Relaxed structures from a DFT study of Cl at the Σ5 (210)[001] symmetric tilt grain boundary in fcc Cu

They can include metastable forms and reference structures, such as a clean host or a free molecule. Learned potentials proposed many of the starting structures, and made any amorphous part.

A periodic cell (ClCu179), relaxed in r2SCAN with the first 30 atoms held:
180
Lattice="10.727 0 0 3.5757 7.9954 0 0 0 24.6857" pbc="T T T"
Cu 2.682 3.903 0
Cu 6.257 3.903 0
Cu 9.833 3.903 0
Cu 4.47 7.901 0
Cu 8.045 7.901 0
Cu 11.621 7.901 0
Cu 4.47 2.358 1.133
Cu 8.045 2.358 1.133
Cu 11.621 2.358 1.133
Cu 6.257 6.355 1.133
Cu 9.833 6.355 1.133
Cu 13.409 6.355 1.133
Cu 2.682 0.771 1.672
Cu 6.257 0.771 1.672
Cu 9.833 0.771 1.672
Cu 4.47 4.769 1.672
Cu 8.045 4.769 1.672
Cu 11.621 4.769 1.672
Cu 2.682 0.771 23.013
Cu 6.257 0.771 23.013
Cu 9.833 0.771 23.013
Cu 4.47 4.769 23.013
Cu 8.045 4.769 23.013
Cu 11.621 4.769 23.013
Cu 4.47 2.358 23.553
Cu 8.045 2.358 23.553
Cu 11.621 2.358 23.553
Cu 6.257 6.355 23.553
Cu 9.833 6.355 23.553
Cu 13.409 6.355 23.553
Cu 11.623 7.177 2.549
Cu 2.683 3.173 2.559
Cu 6.26 3.174 2.557
Cu 9.833 3.176 2.562
Cu 4.471 7.177 2.552
Cu 8.045 7.176 2.552
Cu 0.891 1.516 3.395
Cu 4.472 1.517 3.394
Cu 8.052 1.518 3.394
Cu 2.686 5.517 3.385
Cu 6.26 5.515 3.387
Cu 9.832 5.521 3.391
Cu 4.471 3.912 4.14
Cu 8.049 3.913 4.146
Cu 11.623 3.924 4.126
Cu 6.25 7.913 4.14
Cu 9.838 7.913 4.139
Cu 13.418 7.91 4.141
Cu 4.471 6.294 4.942
Cu 8.042 6.301 4.948
Cu 11.63 6.305 4.941
Cu 2.68 2.295 4.957
Cu 6.266 2.299 4.957
Cu 9.836 2.291 4.965
Cu 4.471 0.668 5.745
Cu 6.261 4.671 5.747
Cu 9.837 4.678 5.746
Cu 0.893 0.673 5.786
Cu 8.055 0.662 5.753
Cu 2.685 4.68 5.75
Cu 4.471 3.045 6.534
Cu 11.618 3.069 6.483
Cu 6.243 7.064 6.54
Cu 9.83 7.059 6.537
Cu 8.063 3.045 6.551
Cu 13.435 7.066 6.554
Cu 2.696 1.428 7.348
Cu 6.277 1.422 7.327
Cu 4.494 5.427 7.329
Cu 8.033 5.44 7.32
Cu 11.624 5.473 7.312
Cu 9.816 1.413 7.377
Cu 6.272 3.797 8.127
Cu 2.735 3.866 8.13
Cu 9.792 3.868 8.13
Cu 8.038 7.822 8.139
Cu 4.483 7.826 8.224
Cu 11.619 7.788 8.169
Cu 4.498 2.212 8.89
Cu 6.263 6.219 8.894
Cu 9.765 6.241 8.929
Cu 13.486 6.21 8.917
Cu 8.041 2.199 8.951
Cl 11.635 2.66 9.236
Cu 6.251 0.552 9.697
Cu 4.555 4.52 9.734
Cu 7.992 4.567 9.697
Cu 11.613 4.925 9.735
Cu 9.698 0.421 9.837
Cu 2.799 0.463 9.81
Cu 6.321 3.027 10.689
Cu 4.42 6.909 10.709
Cu 8.161 6.975 10.781
Cu 0.891 1.262 11.057
Cu 4.569 1.427 11.141
Cu 2.772 5.136 11.136
Cu 9.732 5.131 11.144
Cu 7.931 1.237 11.174
Cu 6.293 5.494 11.175
Cu 11.603 6.727 11.479
Cu 9.756 2.7 11.723
Cu 2.697 2.719 11.761
Cu 2.711 0.104 12.338
Cu 9.863 0.196 12.411
Cu 4.624 4.132 12.401
Cu 6.176 0.159 12.466
Cu 7.901 4.156 12.45
Cu 11.607 4.281 12.483
Cu 0.897 1.838 13.349
Cu 4.436 1.787 13.431
Cu 8.026 1.799 13.423
Cu 2.706 5.828 13.357
Cu 9.792 5.813 13.373
Cu 6.238 5.784 13.455
Cu 4.48 7.383 14.04
Cu 11.618 7.368 14.021
Cu 6.237 3.341 14.125
Cu 2.685 3.417 14.109
Cu 9.814 3.401 14.097
Cu 8.002 7.359 14.071
Cu 2.652 0.937 14.896
Cu 6.24 0.924 14.911
Cu 9.843 0.939 14.892
Cu 4.459 4.942 14.912
Cu 8.031 4.933 14.921
Cu 11.613 4.965 14.919
Cu 8.041 2.532 15.744
Cu 11.613 2.549 15.719
Cu 9.819 6.538 15.716
Cu 13.409 6.543 15.705
Cu 4.451 2.539 15.751
Cu 6.242 6.546 15.752
Cu 0.883 0.121 16.499
Cu 4.456 0.117 16.508
Cu 8.042 0.109 16.485
Cu 2.671 4.125 16.518
Cu 6.247 4.117 16.524
Cu 9.828 4.118 16.514
Cu 2.668 1.702 17.311
Cu 6.251 1.698 17.312
Cu 9.831 1.701 17.307
Cu 4.458 5.702 17.318
Cu 8.039 5.702 17.317
Cu 11.616 5.707 17.313
Cu 4.461 3.287 18.133
Cu 8.042 3.286 18.127
Cu 11.614 3.288 18.124
Cu 6.249 7.287 18.13
Cu 9.828 7.285 18.117
Cu 13.402 7.284 18.114
Cu 0.886 0.868 18.902
Cu 4.464 0.87 18.901
Cu 8.042 0.867 18.895
Cu 2.674 4.869 18.909
Cu 6.252 4.869 18.909
Cu 9.831 4.87 18.904
Cu 2.675 2.457 19.72
Cu 6.255 2.458 19.717
Cu 9.83 2.458 19.716
Cu 4.463 6.457 19.722
Cu 8.043 6.459 19.72
Cu 11.617 6.458 19.718
Cu 2.678 0.042 20.532
Cu 6.257 0.043 20.526
Cu 9.828 0.04 20.526
Cu 4.466 4.04 20.533
Cu 8.043 4.039 20.53
Cu 11.617 4.039 20.53
Cu 0.889 1.607 21.281
Cu 4.468 1.607 21.28
Cu 8.045 1.607 21.279
Cu 2.678 5.605 21.283
Cu 6.256 5.606 21.283
Cu 9.831 5.606 21.281
Cu 2.68 3.229 22.128
Cu 6.257 3.229 22.127
Cu 9.832 3.229 22.127
Cu 4.468 7.228 22.13
Cu 8.046 7.228 22.128
Cu 11.619 7.227 22.127

A periodic cell (ClCu179), relaxed in r2SCAN with the first 30 atoms held:
180
Lattice="10.727 0 0 3.5757 7.9954 0 0 0 24.6857" pbc="T T T"
Cu 2.682 3.903 0
Cu 6.257 3.903 0
Cu 9.833 3.903 0
Cu 4.47 7.901 0
Cu 8.045 7.901 0
Cu 11.621 7.901 0
Cu 4.47 2.358 1.133
Cu 8.045 2.358 1.133
Cu 11.621 2.358 1.133
Cu 6.257 6.355 1.133
Cu 9.833 6.355 1.133
Cu 13.409 6.355 1.133
Cu 2.682 0.771 1.672
Cu 6.257 0.771 1.672
Cu 9.833 0.771 1.672
Cu 4.47 4.769 1.672
Cu 8.045 4.769 1.672
Cu 11.621 4.769 1.672
Cu 2.682 0.771 23.013
Cu 6.257 0.771 23.013
Cu 9.833 0.771 23.013
Cu 4.47 4.769 23.013
Cu 8.045 4.769 23.013
Cu 11.621 4.769 23.013
Cu 4.47 2.358 23.553
Cu 8.045 2.358 23.553
Cu 11.621 2.358 23.553
Cu 6.257 6.355 23.553
Cu 9.833 6.355 23.553
Cu 13.409 6.355 23.553
Cu 2.681 3.206 2.56
Cu 6.258 3.208 2.557
Cu 9.832 3.207 2.559
Cu 4.468 7.206 2.555
Cu 8.045 7.206 2.555
Cu 11.621 7.206 2.554
Cu 0.89 1.57 3.398
Cu 4.469 1.571 3.398
Cu 8.046 1.569 3.399
Cu 2.68 5.568 3.395
Cu 6.258 5.568 3.396
Cu 9.831 5.566 3.395
Cu 4.468 3.986 4.148
Cu 8.044 3.985 4.148
Cu 11.619 3.987 4.149
Cu 6.254 7.986 4.145
Cu 9.834 7.985 4.148
Cu 13.407 7.985 4.149
Cu 2.679 2.386 4.96
Cu 6.258 2.387 4.957
Cu 9.831 2.39 4.965
Cu 4.469 6.389 4.951
Cu 8.043 6.388 4.952
Cu 11.619 6.388 4.953
Cu 0.887 0.785 5.772
Cu 4.467 0.784 5.767
Cu 8.048 0.784 5.775
Cu 2.682 4.785 5.764
Cu 6.257 4.782 5.763
Cu 9.829 4.788 5.769
Cu 4.467 3.185 6.541
Cu 8.044 3.186 6.546
Cu 11.618 3.195 6.538
Cu 6.249 7.188 6.539
Cu 9.832 7.187 6.543
Cu 13.411 7.184 6.544
Cu 4.472 5.584 7.346
Cu 8.035 5.589 7.348
Cu 11.621 5.592 7.35
Cu 2.68 1.589 7.365
Cu 6.257 1.585 7.357
Cu 9.826 1.581 7.374
Cu 2.683 4 8.164
Cu 6.256 3.988 8.155
Cu 9.825 3.996 8.159
Cu 4.47 7.986 8.18
Cu 8.039 7.983 8.151
Cu 11.617 7.974 8.171
Cu 4.481 2.399 8.926
Cu 8.033 2.397 8.931
Cu 11.612 2.412 8.879
Cu 6.248 6.412 8.93
Cu 9.816 6.407 8.919
Cu 13.427 6.412 8.929
Cu 8.014 4.787 9.746
Cu 11.615 4.836 9.74
Cu 9.813 0.74 9.781
Cu 2.695 0.773 9.759
Cu 6.252 0.759 9.759
Cu 4.501 4.78 9.751
Cu 6.259 3.208 10.65
Cu 2.783 3.282 10.591
Cu 9.722 3.267 10.588
Cu 8.025 7.22 10.614
Cu 4.5 7.209 10.658
Cu 11.603 7.189 10.665
Cu 4.493 1.606 11.217
Cu 8.01 1.587 11.218
Cu 6.262 5.614 11.225
Cu 9.775 5.65 11.209
Cu 2.726 5.653 11.21
Cl 11.622 2.109 11.404
Cu 6.223 0.035 12.365
Cu 4.485 4.018 12.367
Cu 8.034 4.008 12.361
Cu 11.609 4.408 12.392
Cu 6.383 7.884 12.402
Cu 13.308 7.901 12.401
Cu 0.897 1.458 13.509
Cu 4.444 1.575 13.491
Cu 8.059 1.553 13.489
Cu 6.279 5.534 13.502
Cu 2.727 5.57 13.506
Cu 9.76 5.578 13.498
Cu 6.261 3.132 14.039
Cu 2.668 3.17 14.072
Cu 9.834 3.163 14.068
Cu 4.5 7.109 14.063
Cu 11.586 7.124 14.06
Cu 8.044 7.158 14.113
Cu 2.687 0.722 14.944
Cu 6.253 0.724 14.927
Cu 9.824 0.696 14.923
Cu 4.485 4.701 14.943
Cu 11.609 4.734 14.931
Cu 8.036 4.705 14.953
Cu 11.613 2.356 15.746
Cu 8.046 2.347 15.766
Cu 4.468 2.351 15.772
Cu 6.259 6.347 15.784
Cu 13.411 6.349 15.78
Cu 9.823 6.357 15.785
Cu 2.675 3.938 16.526
Cu 6.258 3.929 16.531
Cu 9.833 3.94 16.531
Cu 4.47 7.937 16.525
Cu 8.042 7.942 16.545
Cu 11.618 7.933 16.524
Cu 2.676 1.549 17.338
Cu 6.258 1.541 17.334
Cu 9.834 1.542 17.329
Cu 4.468 5.538 17.336
Cu 8.045 5.54 17.345
Cu 11.619 5.542 17.336
Cu 8.047 3.149 18.144
Cu 4.468 3.151 18.145
Cu 11.618 3.15 18.137
Cu 6.254 7.152 18.149
Cu 13.408 7.152 18.144
Cu 9.834 7.152 18.154
Cu 0.891 0.757 18.919
Cu 4.469 0.757 18.926
Cu 8.045 0.754 18.919
Cu 2.679 4.752 18.919
Cu 6.256 4.752 18.92
Cu 9.833 4.751 18.924
Cu 2.679 2.366 19.733
Cu 6.258 2.364 19.73
Cu 9.834 2.364 19.73
Cu 4.468 6.362 19.731
Cu 8.043 6.364 19.733
Cu 11.622 6.363 19.732
Cu 4.468 3.967 20.538
Cu 8.046 3.967 20.54
Cu 11.621 3.965 20.536
Cu 6.256 7.967 20.54
Cu 9.834 7.966 20.546
Cu 13.408 7.965 20.54
Cu 0.893 1.554 21.291
Cu 4.469 1.555 21.291
Cu 8.046 1.554 21.29
Cu 2.682 5.551 21.29
Cu 6.257 5.552 21.289
Cu 9.834 5.553 21.289
Cu 2.681 3.199 22.131
Cu 6.258 3.198 22.128
Cu 9.834 3.199 22.129
Cu 4.47 7.197 22.129
Cu 8.044 7.196 22.13
Cu 11.622 7.196 22.131

A slab (ClCu180), relaxed in r2SCAN with the first 30 atoms held:
181
Lattice="10.727 0 0 3.5757 7.9954 0 0 0 36.25" pbc="T T F"
Cu 2.678 0.809 16.051
Cu 6.254 0.809 16.051
Cu 9.829 0.809 16.051
Cu 4.466 4.806 16.051
Cu 8.042 4.806 16.051
Cu 11.617 4.806 16.051
Cu 4.466 2.399 16.594
Cu 8.042 2.399 16.594
Cu 11.617 2.399 16.594
Cu 6.254 6.396 16.594
Cu 9.829 6.396 16.594
Cu 13.405 6.396 16.594
Cu 2.678 3.949 17.728
Cu 6.254 3.949 17.728
Cu 9.829 3.949 17.728
Cu 4.466 7.947 17.728
Cu 8.042 7.947 17.728
Cu 11.617 7.947 17.728
Cu 4.466 2.401 18.861
Cu 8.042 2.401 18.861
Cu 11.617 2.401 18.861
Cu 6.254 6.399 18.861
Cu 9.829 6.399 18.861
Cu 13.405 6.399 18.861
Cu 2.678 0.811 19.405
Cu 6.254 0.811 19.405
Cu 9.829 0.811 19.405
Cu 4.466 4.809 19.405
Cu 8.042 4.809 19.405
Cu 11.617 4.809 19.405
Cu 0.886 1.62 6.491
Cu 4.463 1.62 6.491
Cu 8.038 1.62 6.49
Cu 2.675 5.618 6.491
Cu 6.25 5.618 6.491
Cu 9.826 5.618 6.491
Cu 2.675 3.202 7.164
Cu 6.25 3.202 7.164
Cu 9.826 3.202 7.164
Cu 4.462 7.199 7.164
Cu 8.038 7.199 7.164
Cu 11.614 7.199 7.164
Cu 2.675 0.786 7.913
Cu 6.25 0.786 7.912
Cu 9.825 0.786 7.912
Cu 4.462 4.784 7.913
Cu 8.038 4.784 7.913
Cu 11.614 4.784 7.913
Cu 4.463 2.42 8.768
Cu 8.038 2.42 8.767
Cu 11.614 2.42 8.767
Cu 6.251 6.418 8.767
Cu 9.826 6.418 8.767
Cu 13.402 6.418 8.768
Cu 0.887 0.016 9.56
Cu 4.463 0.016 9.56
Cu 8.039 0.016 9.561
Cu 2.675 4.014 9.56
Cu 6.251 4.014 9.56
Cu 9.827 4.014 9.56
Cu 2.676 1.605 10.351
Cu 6.252 1.605 10.35
Cu 9.827 1.605 10.35
Cu 4.464 5.603 10.351
Cu 8.04 5.603 10.351
Cu 11.615 5.603 10.351
Cu 4.465 3.205 11.158
Cu 8.04 3.205 11.157
Cu 11.616 3.205 11.158
Cu 6.253 7.203 11.158
Cu 9.828 7.203 11.158
Cu 13.404 7.203 11.158
Cu 0.889 0.81 11.952
Cu 4.465 0.811 11.952
Cu 8.04 0.811 11.953
Cu 2.677 4.808 11.952
Cu 6.252 4.808 11.952
Cu 9.828 4.808 11.953
Cu 2.677 2.416 12.757
Cu 6.252 2.416 12.756
Cu 9.828 2.416 12.757
Cu 4.464 6.414 12.757
Cu 8.04 6.414 12.757
Cu 11.616 6.414 12.757
Cu 2.677 0.017 13.565
Cu 6.252 0.017 13.565
Cu 9.828 0.017 13.565
Cu 4.465 4.015 13.564
Cu 8.04 4.014 13.563
Cu 11.616 4.014 13.564
Cu 0.889 1.601 14.327
Cu 4.465 1.601 14.327
Cu 8.04 1.601 14.327
Cu 2.677 5.599 14.327
Cu 6.253 5.599 14.326
Cu 9.828 5.598 14.327
Cu 2.678 3.241 15.162
Cu 6.254 3.241 15.161
Cu 9.829 3.24 15.162
Cu 4.466 7.238 15.162
Cu 8.042 7.238 15.163
Cu 11.617 7.238 15.162
Cu 2.678 3.24 20.296
Cu 6.255 3.24 20.293
Cu 9.829 3.24 20.296
Cu 4.466 7.239 20.294
Cu 8.041 7.238 20.295
Cu 11.617 7.238 20.292
Cu 0.889 1.602 21.132
Cu 4.466 1.602 21.132
Cu 8.041 1.601 21.131
Cu 2.678 5.599 21.131
Cu 6.254 5.599 21.131
Cu 9.828 5.598 21.13
Cu 2.677 0.018 21.885
Cu 6.251 0.017 21.886
Cu 9.828 0.018 21.886
Cu 4.466 4.015 21.885
Cu 8.039 4.013 21.891
Cu 11.615 4.016 21.888
Cu 2.676 2.416 22.704
Cu 6.253 2.416 22.704
Cu 9.826 2.416 22.705
Cu 4.464 6.415 22.7
Cu 8.04 6.414 22.702
Cu 11.615 6.414 22.698
Cu 0.889 0.81 23.508
Cu 4.463 0.809 23.507
Cu 8.038 0.81 23.503
Cu 2.679 4.807 23.505
Cu 6.252 4.809 23.506
Cu 9.824 4.808 23.504
Cu 4.464 3.208 24.291
Cu 8.038 3.203 24.305
Cu 11.615 3.209 24.292
Cu 6.252 7.207 24.29
Cu 9.826 7.208 24.29
Cu 13.403 7.209 24.289
Cu 2.677 1.604 25.107
Cu 6.249 1.604 25.11
Cu 9.826 1.605 25.109
Cu 4.469 5.608 25.102
Cu 8.033 5.608 25.104
Cu 11.615 5.605 25.096
Cu 0.886 0.004 25.904
Cu 4.463 0.003 25.908
Cu 8.037 0.012 25.89
Cu 2.678 3.998 25.899
Cu 6.25 4.003 25.895
Cu 9.822 4.002 25.895
Cu 4.466 2.413 26.695
Cu 8.033 2.406 26.725
Cu 11.612 2.409 26.69
Cu 6.247 6.427 26.71
Cu 9.819 6.414 26.684
Cu 13.409 6.414 26.682
Cu 2.675 0.812 27.49
Cu 6.253 0.809 27.519
Cu 9.817 0.811 27.514
Cu 4.462 4.819 27.48
Cu 8.029 4.827 27.477
Cu 11.618 4.802 27.472
Cu 2.677 3.167 28.342
Cu 6.245 3.207 28.335
Cu 9.823 3.197 28.328
Cu 11.617 7.177 28.262
Cu 4.419 7.196 28.375
Cu 8.072 7.189 28.387
Cu 0.87 1.595 29.08
Cu 4.476 1.597 29.086
Cu 8.034 1.667 29.116
Cu 2.664 5.585 29.06
Cu 6.229 5.624 29.081
Cu 9.852 5.597 29.055
Cu 2.669 0.034 29.765
Cu 4.456 4.021 29.761
Cu 11.615 4.004 29.756
Cu 8.037 4.099 29.759
Cu 9.856 7.988 29.857
Cu 13.37 7.988 29.856
Cl 8.038 0.505 31.3

A slab (ClCu179), relaxed in r2SCAN with the first 30 atoms held:
180
Lattice="10.727 0 0 3.5757 7.9954 0 0 0 36.25" pbc="T T F"
Cu 2.678 0.809 16.051
Cu 6.254 0.809 16.051
Cu 9.829 0.809 16.051
Cu 4.466 4.806 16.051
Cu 8.042 4.806 16.051
Cu 11.617 4.806 16.051
Cu 4.466 2.399 16.594
Cu 8.042 2.399 16.594
Cu 11.617 2.399 16.594
Cu 6.254 6.396 16.594
Cu 9.829 6.396 16.594
Cu 13.405 6.396 16.594
Cu 2.678 3.949 17.728
Cu 6.254 3.949 17.728
Cu 9.829 3.949 17.728
Cu 4.466 7.947 17.728
Cu 8.042 7.947 17.728
Cu 11.617 7.947 17.728
Cu 4.466 2.401 18.861
Cu 8.042 2.401 18.861
Cu 11.617 2.401 18.861
Cu 6.254 6.399 18.861
Cu 9.829 6.399 18.861
Cu 13.405 6.399 18.861
Cu 2.678 0.811 19.405
Cu 6.254 0.811 19.405
Cu 9.829 0.811 19.405
Cu 4.466 4.809 19.405
Cu 8.042 4.809 19.405
Cu 11.617 4.809 19.405
Cl 11.618 6.074 4.964
Cu 2.64 5.579 6.421
Cu 9.866 5.598 6.42
Cu 4.473 1.618 6.518
Cu 8.026 1.695 6.519
Cu 6.245 5.631 6.498
Cu 2.671 3.183 7.227
Cu 6.234 3.228 7.183
Cu 9.842 3.205 7.232
Cu 4.442 7.167 7.22
Cu 8.043 7.203 7.176
Cu 11.63 7.272 7.15
Cu 2.645 0.78 7.913
Cu 6.251 0.8 7.938
Cu 9.854 0.812 7.93
Cu 4.423 4.788 7.89
Cu 8.071 4.801 7.88
Cu 11.618 4.772 8.009
Cu 11.619 2.378 8.73
Cu 9.834 6.412 8.749
Cu 4.46 2.416 8.78
Cu 8.037 2.43 8.784
Cu 6.254 6.413 8.771
Cu 13.39 6.413 8.754
Cu 8.04 0.009 9.54
Cu 0.886 0.019 9.555
Cu 4.464 0.014 9.567
Cu 2.673 4.011 9.575
Cu 6.248 4.026 9.552
Cu 9.832 4.014 9.575
Cu 8.04 5.603 10.35
Cu 2.672 1.605 10.354
Cu 6.252 1.61 10.361
Cu 9.832 1.609 10.36
Cu 4.462 5.603 10.356
Cu 11.617 5.617 10.375
Cu 4.464 3.208 11.158
Cu 8.039 3.209 11.157
Cu 11.617 3.205 11.163
Cu 6.25 7.2 11.155
Cu 9.826 7.204 11.158
Cu 13.408 7.205 11.16
Cu 8.042 0.807 11.941
Cu 0.89 0.809 11.95
Cu 4.462 0.81 11.954
Cu 2.676 4.811 11.956
Cu 6.253 4.807 11.957
Cu 9.828 4.812 11.953
Cu 2.677 2.418 12.761
Cu 6.252 2.419 12.757
Cu 9.828 2.418 12.762
Cu 4.466 6.414 12.763
Cu 8.039 6.415 12.759
Cu 11.616 6.42 12.766
Cu 2.676 0.016 13.566
Cu 6.253 0.019 13.565
Cu 9.829 0.019 13.567
Cu 4.464 4.014 13.567
Cu 8.042 4.014 13.565
Cu 11.615 4.017 13.57
Cu 0.89 1.603 14.324
Cu 4.466 1.601 14.327
Cu 8.039 1.6 14.322
Cu 2.677 5.6 14.327
Cu 6.254 5.599 14.329
Cu 9.827 5.6 14.327
Cu 2.678 3.242 15.166
Cu 6.254 3.241 15.163
Cu 9.828 3.241 15.167
Cu 4.466 7.24 15.166
Cu 8.041 7.239 15.164
Cu 11.617 7.24 15.167
Cu 2.678 3.24 20.294
Cu 6.254 3.241 20.294
Cu 9.829 3.24 20.296
Cu 4.466 7.239 20.294
Cu 8.042 7.238 20.294
Cu 11.617 7.238 20.294
Cu 0.89 1.602 21.132
Cu 4.465 1.602 21.133
Cu 8.041 1.602 21.133
Cu 2.678 5.6 21.133
Cu 6.253 5.6 21.132
Cu 9.829 5.6 21.133
Cu 2.677 0.018 21.885
Cu 6.252 0.018 21.885
Cu 9.828 0.018 21.885
Cu 4.464 4.016 21.886
Cu 8.04 4.016 21.885
Cu 11.616 4.016 21.885
Cu 2.676 2.417 22.703
Cu 6.251 2.417 22.703
Cu 9.827 2.417 22.704
Cu 4.463 6.415 22.703
Cu 8.039 6.415 22.703
Cu 11.615 6.415 22.703
Cu 0.888 0.81 23.507
Cu 4.463 0.81 23.507
Cu 8.039 0.811 23.507
Cu 2.675 4.808 23.507
Cu 6.251 4.808 23.506
Cu 9.827 4.808 23.507
Cu 4.463 3.211 24.292
Cu 8.039 3.211 24.291
Cu 11.615 3.211 24.291
Cu 6.251 7.209 24.292
Cu 9.827 7.209 24.292
Cu 13.402 7.209 24.291
Cu 2.675 1.608 25.103
Cu 6.251 1.608 25.103
Cu 9.826 1.608 25.103
Cu 4.463 5.605 25.103
Cu 8.039 5.605 25.103
Cu 11.614 5.605 25.103
Cu 0.886 0.005 25.904
Cu 4.462 0.005 25.904
Cu 8.038 0.005 25.904
Cu 2.674 4.003 25.904
Cu 6.25 4.002 25.904
Cu 9.825 4.003 25.905
Cu 4.461 2.417 26.694
Cu 8.037 2.417 26.694
Cu 11.612 2.417 26.693
Cu 6.249 6.415 26.694
Cu 9.825 6.415 26.694
Cu 13.4 6.415 26.693
Cu 2.672 0.822 27.489
Cu 6.248 0.822 27.489
Cu 9.824 0.821 27.489
Cu 4.461 4.819 27.489
Cu 8.036 4.819 27.489
Cu 11.611 4.819 27.489
Cu 2.672 3.187 28.343
Cu 6.248 3.187 28.343
Cu 9.823 3.187 28.344
Cu 4.46 7.184 28.343
Cu 8.036 7.185 28.344
Cu 11.611 7.184 28.343
Cu 0.884 1.605 29.088
Cu 4.46 1.606 29.089
Cu 8.036 1.606 29.089
Cu 2.672 5.603 29.088
Cu 6.248 5.603 29.089
Cu 9.823 5.603 29.089
Cu 2.672 0.024 29.767
Cu 6.248 0.024 29.767
Cu 9.823 0.024 29.767
Cu 4.46 4.022 29.767
Cu 8.036 4.022 29.767
Cu 11.611 4.022 29.767

A slab (ClCu179), relaxed in r2SCAN with the first 30 atoms held:
180
Lattice="10.727 0 0 3.5757 7.9954 0 0 0 36.25" pbc="T T F"
Cu 2.678 0.809 16.051
Cu 6.254 0.809 16.051
Cu 9.829 0.809 16.051
Cu 4.466 4.806 16.051
Cu 8.042 4.806 16.051
Cu 11.617 4.806 16.051
Cu 4.466 2.399 16.594
Cu 8.042 2.399 16.594
Cu 11.617 2.399 16.594
Cu 6.254 6.396 16.594
Cu 9.829 6.396 16.594
Cu 13.405 6.396 16.594
Cu 2.678 3.949 17.728
Cu 6.254 3.949 17.728
Cu 9.829 3.949 17.728
Cu 4.466 7.947 17.728
Cu 8.042 7.947 17.728
Cu 11.617 7.947 17.728
Cu 4.466 2.401 18.861
Cu 8.042 2.401 18.861
Cu 11.617 2.401 18.861
Cu 6.254 6.399 18.861
Cu 9.829 6.399 18.861
Cu 13.405 6.399 18.861
Cu 2.678 0.811 19.405
Cu 6.254 0.811 19.405
Cu 9.829 0.811 19.405
Cu 4.466 4.809 19.405
Cu 8.042 4.809 19.405
Cu 11.617 4.809 19.405
Cu 0.887 1.62 6.49
Cu 4.462 1.621 6.49
Cu 8.038 1.62 6.491
Cu 2.674 5.618 6.491
Cu 6.251 5.618 6.49
Cu 9.826 5.618 6.49
Cu 2.674 3.202 7.163
Cu 6.25 3.202 7.164
Cu 9.826 3.202 7.164
Cu 4.463 7.199 7.164
Cu 8.038 7.199 7.164
Cu 11.613 7.199 7.164
Cu 2.675 0.786 7.912
Cu 6.25 0.786 7.912
Cu 9.826 0.786 7.913
Cu 4.462 4.784 7.912
Cu 8.038 4.784 7.913
Cu 11.613 4.784 7.913
Cu 4.463 2.42 8.767
Cu 8.038 2.42 8.767
Cu 11.614 2.42 8.767
Cu 6.251 6.418 8.767
Cu 9.826 6.418 8.768
Cu 13.402 6.418 8.767
Cu 0.888 0.016 9.56
Cu 4.463 0.016 9.561
Cu 8.039 0.016 9.56
Cu 2.675 4.014 9.56
Cu 6.251 4.013 9.56
Cu 9.827 4.014 9.56
Cu 2.676 1.605 10.35
Cu 6.252 1.605 10.35
Cu 9.828 1.605 10.351
Cu 4.464 5.603 10.351
Cu 8.04 5.603 10.351
Cu 11.616 5.603 10.351
Cu 4.465 3.205 11.157
Cu 8.04 3.205 11.157
Cu 11.616 3.205 11.157
Cu 6.253 7.203 11.158
Cu 9.828 7.203 11.158
Cu 13.404 7.203 11.158
Cu 0.889 0.811 11.952
Cu 4.465 0.811 11.953
Cu 8.04 0.81 11.952
Cu 2.677 4.808 11.952
Cu 6.252 4.808 11.953
Cu 9.828 4.808 11.952
Cu 2.677 2.417 12.756
Cu 6.252 2.416 12.757
Cu 9.828 2.416 12.757
Cu 4.465 6.414 12.757
Cu 8.04 6.414 12.757
Cu 11.616 6.415 12.758
Cu 2.677 0.017 13.564
Cu 6.252 0.017 13.565
Cu 9.829 0.017 13.565
Cu 4.465 4.014 13.563
Cu 8.04 4.014 13.564
Cu 11.616 4.015 13.563
Cu 0.889 1.601 14.327
Cu 4.465 1.601 14.328
Cu 8.04 1.601 14.326
Cu 2.677 5.599 14.326
Cu 6.253 5.598 14.327
Cu 9.828 5.599 14.326
Cu 2.678 3.241 15.161
Cu 6.254 3.241 15.163
Cu 9.83 3.24 15.161
Cu 4.466 7.238 15.163
Cu 8.041 7.238 15.162
Cu 11.617 7.238 15.162
Cu 2.679 3.24 20.292
Cu 6.252 3.24 20.295
Cu 9.829 3.24 20.297
Cu 4.466 7.238 20.295
Cu 8.042 7.239 20.292
Cu 11.616 7.239 20.294
Cu 0.89 1.602 21.132
Cu 4.465 1.601 21.132
Cu 8.039 1.602 21.133
Cu 2.678 5.6 21.13
Cu 6.251 5.598 21.128
Cu 9.829 5.599 21.131
Cu 2.677 0.018 21.886
Cu 6.251 0.018 21.887
Cu 9.827 0.018 21.884
Cu 4.462 4.013 21.894
Cu 8.038 4.014 21.886
Cu 11.618 4.015 21.884
Cu 2.678 2.418 22.702
Cu 6.247 2.415 22.705
Cu 9.828 2.415 22.704
Cu 4.466 6.415 22.701
Cu 8.038 6.413 22.696
Cu 11.615 6.417 22.7
Cu 0.891 0.812 23.506
Cu 4.461 0.809 23.507
Cu 8.036 0.81 23.507
Cu 2.678 4.813 23.504
Cu 6.247 4.806 23.5
Cu 9.826 4.806 23.502
Cu 4.462 3.201 24.311
Cu 8.035 3.208 24.29
Cu 11.619 3.211 24.292
Cu 6.253 7.208 24.291
Cu 9.822 7.208 24.292
Cu 13.407 7.211 24.287
Cu 2.679 1.606 25.107
Cu 6.241 1.604 25.113
Cu 9.829 1.607 25.104
Cu 4.465 5.609 25.103
Cu 8.032 5.603 25.097
Cu 11.613 5.611 25.096
Cu 0.897 0.007 25.902
Cu 4.457 0.01 25.906
Cu 8.036 0.008 25.899
Cu 2.681 4.007 25.891
Cu 6.241 4.001 25.894
Cu 9.826 4.002 25.896
Cu 8.032 2.413 26.685
Cu 11.626 2.413 26.686
Cu 6.247 6.429 26.699
Cu 9.824 6.417 26.683
Cu 13.395 6.421 26.685
Cu 4.449 2.393 26.753
Cu 6.236 0.808 27.52
Cu 9.836 0.814 27.478
Cu 4.454 4.824 27.483
Cu 8.041 4.816 27.474
Cu 11.619 4.819 27.47
Cu 2.676 0.794 27.551
Cu 2.665 3.197 28.327
Cu 6.245 3.187 28.32
Cu 9.83 3.193 28.325
Cu 4.49 7.199 28.344
Cu 8.028 7.19 28.308
Cu 11.584 7.189 28.338
Cu 6.258 5.582 29.024
Cu 0.876 1.612 29.051
Cu 8.054 1.612 29.052
Cu 2.67 5.621 29.067
Cu 9.823 5.603 29.059
Cu 4.405 1.62 29.158
Cu 9.806 0.02 29.742
Cu 8.041 4.019 29.745
Cu 11.614 4.031 29.753
Cu 4.454 4.067 29.762
Cu 9.875 7.983 29.853
Cl 4.947 1.009 31.291
